Relaxed structures: P4/nmm SnO(001) on I-42d MgSiAs2(001)

5 cells of SnO(001) on 2 of MgSiAs2(001), with [2-10] along [110]; the film is strained by −1.7% and −1.7% in the plane and +1.3% along its normal. The learned potential PET-MAD placed the film on the substrate, for up to three pairs of terminations. DFT then relaxed up to 6 Å on each side of the interface, with the rest of the substrate held and the rest of the film rigid, and the same atoms of each slab alone.

The interface (36 As, 18 Mg, 50 O, 18 Si and 50 Sn atoms), relaxed in r2SCAN+rVV10:
172
Lattice="5.9008 5.9008 0 -5.9008 5.9008 0 0 0 61.44" pbc="T T F"
As 1.147 3.676 6.804
As 1.147 9.577 6.804
Mg -5.557 5.646 8.223
Mg 0.344 5.646 8.223
Si 2.47 3.303 8.501
Si 2.47 9.204 8.501
As -1.699 4.504 9.566
As 4.202 4.504 9.566
As -4.203 7.345 9.662
As 1.698 7.345 9.662
Mg -0.064 2.935 10.916
Mg -0.064 8.835 10.916
Si -2.931 5.905 11.033
Si 2.97 5.905 11.033
As -4.453 4.613 12.29
As 1.448 4.613 12.29
As -1.476 7.176 12.348
As 4.425 7.176 12.348
Si 0 0 13.649
Mg -2.95 2.95 13.649
Mg 2.95 2.95 13.649
Si 0 5.901 13.649
As 1.262 1.475 14.983
As -1.262 4.426 14.983
As 1.262 7.376 14.983
As -1.262 10.326 14.983
Si 0 2.95 16.317
Mg -2.95 5.901 16.317
Mg 2.95 5.901 16.317
Si 0 8.851 16.317
As -1.475 1.688 17.65
As 1.475 4.213 17.65
As -1.475 7.589 17.65
As 1.475 10.114 17.65
Mg 0 0 18.984
Si -2.95 2.95 18.984
Si 2.95 2.95 18.984
Mg 0 5.901 18.984
As -1.688 4.426 20.318
As 4.213 4.426 20.318
As -4.213 7.376 20.318
As 1.688 7.376 20.318
Mg 0 2.95 21.651
Si -2.95 5.901 21.651
Si 2.95 5.901 21.651
Mg 0 8.851 21.651
As -4.426 4.638 22.985
As 1.475 4.638 22.985
As -1.475 7.163 22.985
As 4.426 7.163 22.985
Si 0 0 24.319
Mg -2.95 2.95 24.319
Mg 2.95 2.95 24.319
Si 0 5.901 24.319
As 1.252 1.513 25.646
As 1.293 7.358 25.647
As -1.299 10.343 25.635
As -1.274 4.41 25.651
Mg -2.978 5.896 26.921
Si 0.03 8.889 26.908
Si -0.049 2.928 27.026
Mg 2.995 5.955 27.085
As -1.417 7.543 28.227
As 1.478 10.13 28.253
As 1.34 4.297 28.429
As -1.441 1.694 28.508
Si 3.213 3.286 29.253
Si 2.666 8.668 29.747
Mg -0.165 11.506 29.742
Mg 0.018 6.169 30.022
As -2.278 4.845 30.632
As 3.973 4.192 31.105
Sn 1.46 3.08 32.731
Sn 2.594 6.595 32.724
Sn -0.761 7.773 32.68
Sn -5.489 5.57 32.792
Sn -2.028 4.302 33.063
O -2.553 8.351 33.8
O -0.172 9.592 33.788
O 4.461 6.062 33.884
O 2.055 4.797 33.971
O -3.793 4.94 34.035
O 3.225 8.443 33.964
O 0.923 1.361 34.097
O -0.319 3.667 34.064
O -1.413 6.022 34.061
O 0.897 7.213 34.125
Sn 3.902 4.239 34.985
Sn -0.895 1.871 35.172
Sn 0.363 5.448 35.226
Sn -3.167 6.727 35.173
Sn 1.448 8.999 35.155
Sn 1.509 3.102 37.682
Sn -2.032 4.282 37.682
Sn 2.689 6.643 37.682
Sn -0.852 7.823 37.682
Sn 0.328 11.363 37.682
O 0.919 1.331 38.854
O -0.261 3.692 38.855
O -3.801 4.872 38.855
O 2.099 4.871 38.854
O -1.441 6.051 38.854
O 4.46 6.053 38.855
O 0.919 7.233 38.855
O -2.621 8.413 38.855
O 3.279 8.412 38.854
O -0.261 9.592 38.854
Sn -0.851 1.921 40.028
Sn 3.87 4.282 40.028
Sn 0.329 5.462 40.028
Sn -3.211 6.642 40.028
Sn 1.509 9.002 40.028
Sn 1.509 3.102 42.515
Sn -2.032 4.282 42.515
Sn 2.689 6.643 42.515
Sn -0.852 7.823 42.515
Sn 0.328 11.363 42.515
O 0.919 1.331 43.687
O -0.261 3.692 43.688
O -3.801 4.872 43.688
O 2.099 4.871 43.687
O -1.441 6.051 43.687
O 4.46 6.053 43.688
O 0.919 7.233 43.688
O -2.621 8.413 43.688
O 3.279 8.412 43.687
O -0.261 9.592 43.687
Sn -0.851 1.921 44.861
Sn 3.87 4.282 44.861
Sn 0.329 5.462 44.861
Sn -3.211 6.642 44.861
Sn 1.509 9.002 44.861
Sn 1.509 3.102 47.348
Sn -2.032 4.282 47.348
Sn 2.689 6.643 47.348
Sn -0.852 7.823 47.348
Sn 0.328 11.363 47.348
O 0.919 1.331 48.52
O -0.261 3.692 48.521
O -3.801 4.872 48.521
O 2.099 4.871 48.52
O -1.441 6.051 48.52
O 4.46 6.053 48.521
O 0.919 7.233 48.521
O -2.621 8.413 48.521
O 3.279 8.412 48.52
O -0.261 9.592 48.52
Sn -0.851 1.921 49.694
Sn 3.87 4.282 49.694
Sn 0.329 5.462 49.694
Sn -3.211 6.642 49.694
Sn 1.509 9.002 49.694
Sn 1.503 3.11 52.277
Sn -2.038 4.29 52.277
Sn 2.683 6.651 52.277
Sn -0.857 7.831 52.277
Sn 0.323 11.371 52.277
O -0.268 3.7 53.448
O -3.809 4.88 53.448
O 4.452 6.06 53.448
O 0.912 7.24 53.448
O -2.629 8.42 53.448
O 0.911 1.34 53.452
O 2.091 4.881 53.452
O -1.449 6.061 53.452
O 3.272 8.421 53.452
O -0.269 9.601 53.452
Sn -0.858 1.929 54.635
Sn 3.862 4.29 54.635
Sn 0.322 5.47 54.635
Sn -3.219 6.65 54.635
Sn 1.502 9.01 54.635

The strained slab of P4/nmm SnO(001) alone (50 O and 50 Sn atoms), relaxed in r2SCAN+rVV10:
100
Lattice="5.9008 5.9008 0 -5.9008 5.9008 0 0 0 35.84" pbc="T T F"
Sn 1.496 3.108 7.005
Sn -2.045 4.288 7.005
Sn 2.676 6.649 7.004
Sn -0.865 7.828 7.004
Sn 0.316 11.368 7.005
O 0.906 1.337 8.183
O -0.274 3.698 8.183
O -3.815 4.878 8.183
O 2.086 4.878 8.183
O -1.455 6.058 8.183
O 4.446 6.058 8.183
O 0.906 7.238 8.183
O -2.635 8.418 8.183
O 3.266 8.418 8.183
O -0.274 9.598 8.183
Sn -0.864 1.927 9.356
Sn 3.856 4.287 9.357
Sn 0.316 5.468 9.357
Sn -3.225 6.647 9.356
Sn 1.496 9.008 9.357
Sn 1.5 3.103 11.914
Sn -2.04 4.283 11.914
Sn 2.68 6.643 11.914
Sn -0.86 7.824 11.914
Sn 0.32 11.364 11.914
O 0.911 1.332 13.086
O -0.269 3.693 13.088
O -3.81 4.873 13.088
O 2.091 4.872 13.086
O -1.45 6.052 13.086
O 4.451 6.053 13.088
O 0.911 7.234 13.088
O -2.63 8.414 13.088
O 3.271 8.413 13.086
O -0.269 9.593 13.086
Sn -0.859 1.922 14.26
Sn 3.861 4.283 14.26
Sn 0.321 5.463 14.26
Sn -3.22 6.643 14.26
Sn 1.501 9.003 14.26
Sn 1.5 3.103 16.747
Sn -2.04 4.283 16.747
Sn 2.68 6.643 16.747
Sn -0.86 7.824 16.747
Sn 0.32 11.364 16.747
O 0.911 1.332 17.919
O -0.269 3.693 17.921
O -3.81 4.873 17.921
O 2.091 4.872 17.919
O -1.45 6.052 17.919
O 4.451 6.053 17.921
O 0.911 7.234 17.921
O -2.63 8.414 17.921
O 3.271 8.413 17.919
O -0.269 9.593 17.919
Sn -0.859 1.922 19.093
Sn 3.861 4.283 19.093
Sn 0.321 5.463 19.093
Sn -3.22 6.643 19.093
Sn 1.501 9.003 19.093
Sn 1.5 3.103 21.58
Sn -2.04 4.283 21.58
Sn 2.68 6.643 21.58
Sn -0.86 7.824 21.58
Sn 0.32 11.364 21.58
O 0.911 1.332 22.752
O -0.269 3.693 22.753
O -3.81 4.873 22.753
O 2.091 4.872 22.752
O -1.45 6.052 22.752
O 4.451 6.053 22.753
O 0.911 7.234 22.753
O -2.63 8.414 22.753
O 3.271 8.413 22.752
O -0.269 9.593 22.752
Sn -0.859 1.922 23.926
Sn 3.861 4.283 23.926
Sn 0.321 5.463 23.926
Sn -3.22 6.643 23.926
Sn 1.501 9.003 23.926
Sn 1.495 3.111 26.509
Sn -2.046 4.291 26.509
Sn 2.675 6.652 26.509
Sn -0.866 7.832 26.509
Sn 0.315 11.372 26.509
O 0.903 1.341 27.684
O -0.277 3.7 27.681
O -3.817 4.88 27.681
O 2.083 4.881 27.684
O -1.457 6.061 27.684
O 4.444 6.061 27.681
O 0.904 7.241 27.681
O -2.637 8.421 27.681
O 3.263 8.422 27.684
O -0.277 9.602 27.684
Sn -0.867 1.93 28.867
Sn 3.854 4.29 28.867
Sn 0.314 5.471 28.867
Sn -3.227 6.651 28.867
Sn 1.494 9.011 28.867
